Relaxed point defects in MgZn2Cd2Se5 (I-4m2)

Each is one defect in a periodic cell, named by the atoms that it adds and removes. Nearby atoms may have rearranged, and its site needn't be the most stable one. Unless it was free, the lattice is the bulk crystal's, which may come from another functional.

Zn in place of one Se atom (Cd18Mg9Se44Zn19, charge -1, atomic moments summing to 0.5 μB), relaxed in r2SCAN+rVV10:
90
Lattice="12.4221 0 0 0 12.4221 0 6.2111 6.2111 14.8367" pbc="T T T"
Mg 12.4 0.025 0.004
Mg 12.413 4.121 0.008
Se 4.178 2.077 1.458
Se 8.225 2.069 1.465
Se 12.411 2.07 1.515
Se 4.147 6.219 1.477
Se 8.222 6.235 1.462
Se 12.413 6.212 1.477
Se 4.18 10.338 1.463
Se 8.265 10.351 1.483
Se 12.418 10.356 1.47
Zn 2.123 2.08 2.793
Zn 10.288 2.058 2.804
Zn 2.078 6.228 2.83
Zn 10.316 6.276 2.788
Zn 2.093 10.3 2.788
Zn 10.35 10.346 2.832
Zn 6.201 2.079 2.886
Zn 6.192 6.172 2.882
Zn 6.221 10.38 2.879
Se 10.178 4.182 4.033
Se 2.203 12.392 4.041
Se 2.089 4.15 4.119
Se 10.317 12.419 4.134
Se 2.034 8.28 4.179
Se 6.197 8.278 4.176
Se 10.363 8.297 4.182
Se 6.178 4.118 4.269
Se 6.215 12.449 4.255
Cd 12.286 3.846 5.515
Cd 12.532 12.767 5.543
Cd 4.116 8.284 5.792
Cd 8.274 8.281 5.792
Cd 8.293 4.046 5.885
Cd 4.061 4.054 5.879
Cd 12.409 8.295 5.893
Cd 4.098 12.514 5.879
Cd 8.325 12.509 5.873
Se 12.415 6.04 7.257
Se 12.399 10.549 7.256
Zn 12.387 14.533 7.324
Se 4.126 6.207 7.406
Se 8.272 6.205 7.407
Se 4.118 10.358 7.407
Se 8.267 10.357 7.406
Se 3.867 14.493 7.599
Se 8.519 14.488 7.601
Cd 10.415 6.198 8.946
Cd 14.394 10.358 8.946
Cd 6.191 14.491 8.904
Cd 6.199 6.2 9.024
Cd 14.412 6.165 8.955
Cd 6.192 10.356 9.024
Cd 10.403 10.4 8.953
Cd 13.975 14.373 9.306
Cd 10.816 14.597 9.321
Se 6.199 8.277 10.638
Se 10.354 8.297 10.573
Se 14.461 8.26 10.579
Se 6.202 12.447 10.628
Se 6.186 16.53 10.631
Se 10.337 12.388 10.695
Se 14.485 16.583 10.681
Se 14.505 12.277 10.759
Se 10.309 16.703 10.767
Zn 8.295 8.28 11.943
Zn 12.405 8.271 11.938
Zn 16.528 8.256 11.944
Zn 12.404 12.342 12.028
Zn 8.254 12.408 11.984
Zn 16.599 12.397 12.016
Zn 16.558 16.546 11.989
Zn 8.214 16.562 12.02
Zn 12.426 16.626 12.019
Se 8.252 6.239 13.346
Se 16.552 6.21 13.335
Se 8.262 10.335 13.336
Se 16.565 10.308 13.346
Se 8.268 14.481 13.348
Se 12.405 14.492 13.291
Se 12.413 6.255 13.363
Se 12.405 10.294 13.365
Se 16.545 14.482 13.351
Mg 10.332 6.211 14.827
Mg 14.483 6.212 14.83
Mg 10.331 10.359 14.829
Mg 14.484 10.357 14.83
Mg 10.366 14.489 14.807
Mg 14.444 14.509 14.807
Mg 18.617 14.493 14.83

One Cd vacancy (Cd35Mg18Se90Zn36, charge -2), relaxed in r2SCAN+rVV10:
179
Lattice="-12.4221 -12.4221 0 -2.0704 -10.3518 14.8367 -16.5628 8.2814 0" pbc="T T T"
Mg -12.424 -12.42 0.027
Mg -16.551 -8.299 0.008
Mg -12.421 -8.297 0.009
Mg -8.295 -8.295 0.014
Mg -24.853 -4.141 0.016
Mg -20.71 -4.141 0.002
Mg -4.135 -4.12 0.015
Mg -20.711 0.009 0.003
Mg -4.14 0.002 0.012
Mg -16.56 4.161 0.014
Mg -12.431 4.157 0.014
Se -16.541 -10.358 1.507
Se -12.417 -10.347 1.489
Se -24.857 -6.204 1.508
Se -20.703 -6.213 1.493
Se -16.554 -6.216 1.492
Se -12.421 -6.21 1.487
Se -8.285 -6.212 1.493
Se -24.858 -2.077 1.506
Se -20.706 -2.069 1.491
Se -16.558 -2.07 1.485
Se -12.418 -2.068 1.489
Se -8.275 -2.069 1.493
Se -4.125 -2.058 1.509
Se -20.697 2.077 1.496
Se -16.558 2.073 1.491
Se -12.42 2.073 1.494
Se -8.273 2.067 1.492
Se -16.561 6.211 1.49
Zn -18.607 -10.362 2.845
Zn -22.784 -6.2 2.849
Zn -18.624 -6.216 2.846
Zn -6.209 -6.212 2.848
Zn -18.627 -2.065 2.841
Zn -14.486 -2.071 2.849
Zn -10.343 -2.073 2.848
Zn -10.342 2.077 2.845
Zn -14.466 -10.476 2.919
Zn -10.362 -10.475 2.921
Zn -14.478 -6.248 2.865
Zn -10.356 -6.248 2.863
Zn -26.927 -6.079 2.919
Zn -22.787 -2.084 2.85
Zn -6.191 -2.055 2.851
Zn -2.051 -1.941 2.919
Zn -18.62 2.111 2.869
Zn -14.49 2.11 2.866
Se -18.574 -12.418 4.2
Se -26.947 -8.251 4.175
Se -22.784 -8.279 4.185
Se -18.618 -8.282 4.183
Se -14.459 -8.307 4.177
Se -10.385 -8.306 4.177
Se -6.225 -8.284 4.182
Se -22.829 -4.142 4.199
Se -18.646 -4.136 4.181
Se -14.493 -4.146 4.178
Se -10.352 -4.148 4.178
Se -6.197 -4.138 4.183
Se -2.038 -4.109 4.177
Se -18.632 0.008 4.175
Se -14.492 0.007 4.176
Se -10.336 0.001 4.186
Se -14.225 -12.42 4.312
Se -10.615 -12.419 4.309
Cd -16.371 -12.418 5.723
Cd -25.033 -4.139 5.721
Cd -20.658 -12.419 5.794
Cd -20.701 -8.28 5.793
Cd -16.515 -8.321 5.796
Cd -8.328 -8.323 5.795
Cd -24.89 -8.236 5.793
Cd -12.42 -4.184 5.807
Cd -20.744 -4.138 5.793
Cd -16.567 -4.14 5.803
Cd -8.271 -4.146 5.799
Cd -4.096 -4.092 5.795
Cd -20.713 0.013 5.798
Cd -12.418 0.006 5.802
Cd -16.564 0.053 5.806
Cd -12.422 -8.479 5.885
Cd -28.986 -8.074 5.881
Se -12.424 -14.166 7.232
Se -12.425 -10.671 7.231
Se -16.536 -14.46 7.416
Se -16.537 -10.375 7.416
Se -8.314 -10.378 7.414
Se -24.851 -10.338 7.406
Se -20.701 -10.35 7.42
Se -12.424 -6.273 7.39
Se -24.875 -6.183 7.413
Se -20.712 -6.211 7.418
Se -16.561 -6.22 7.406
Se -8.29 -6.224 7.407
Se -4.139 -6.191 7.407
Se -20.713 -2.065 7.415
Se -12.423 -2.084 7.407
Se -8.278 -2.07 7.418
Se -16.565 -2.049 7.404
Se -16.564 2.142 7.388
Cd -14.34 -14.481 8.919
Cd -10.507 -14.479 8.919
Cd -14.341 -10.366 8.918
Cd -10.509 -10.363 8.92
Cd -18.595 -14.486 9.01
Cd -18.596 -10.362 9.01
Cd -6.256 -10.361 9.01
Cd -26.933 -10.324 9.023
Cd -22.783 -10.348 9.024
Cd -22.818 -6.205 9.01
Cd -18.631 -6.22 9.024
Cd -14.48 -6.236 9.023
Cd -10.369 -6.236 9.025
Cd -6.215 -6.212 9.021
Cd -2.058 -6.186 9.021
Cd -18.639 -2.067 9.028
Cd -14.496 -2.072 9.028
Cd -10.351 -2.079 9.031
Se -18.632 -16.558 10.649
Se -14.485 -16.525 10.624
Se -26.917 -12.413 10.642
Se -14.483 -12.422 10.616
Se -10.357 -12.422 10.616
Se -18.633 -8.292 10.649
Se -14.489 -8.319 10.624
Se -10.361 -8.318 10.629
Se -6.217 -8.287 10.647
Se -26.92 -8.243 10.626
Se -14.498 -4.15 10.645
Se -18.638 -4.143 10.649
Se -18.635 0.01 10.643
Se -22.779 -12.424 10.654
Se -18.634 -12.424 10.656
Se -22.78 -8.278 10.651
Se -10.356 -4.154 10.654
Se -22.78 -4.143 10.655
Zn -20.699 -16.576 11.99
Zn -16.544 -16.557 11.972
Zn -12.421 -16.564 11.971
Zn -28.988 -12.424 11.988
Zn -24.853 -12.421 11.991
Zn -20.7 -12.427 11.988
Zn -16.528 -12.426 11.956
Zn -12.418 -12.426 11.952
Zn -8.317 -12.43 11.965
Zn -24.864 -8.275 11.977
Zn -20.706 -8.282 11.981
Zn -16.546 -8.292 11.972
Zn -12.427 -8.291 11.97
Zn -8.3 -8.302 11.973
Zn -4.146 -8.285 11.986
Zn -12.43 -4.15 11.99
Zn -20.715 -4.141 11.993
Zn -16.569 -4.143 11.993
Se -16.559 -18.625 13.332
Se -12.423 -18.63 13.336
Se -24.851 -14.494 13.342
Se -20.704 -14.498 13.346
Se -16.56 -14.487 13.337
Se -12.418 -14.491 13.337
Se -8.274 -14.491 13.347
Se -20.707 -10.353 13.344
Se -16.562 -10.358 13.336
Se -12.422 -10.355 13.339
Se -8.277 -10.361 13.341
Se -24.854 -10.346 13.343
Se -4.14 -10.35 13.342
Se -20.702 -6.215 13.343
Se -16.562 -6.22 13.336
Se -12.43 -6.218 13.344
Se -8.277 -6.224 13.342
Se -16.566 -2.07 13.341
Mg -18.625 -14.5 14.834
Mg -14.485 -14.495 14.829
Mg -10.353 -14.494 14.833
Mg -10.351 -10.353 14.828
Mg -18.628 -10.343 14.834
Mg -14.489 -10.345 14.83
Mg -10.354 -6.214 14.834
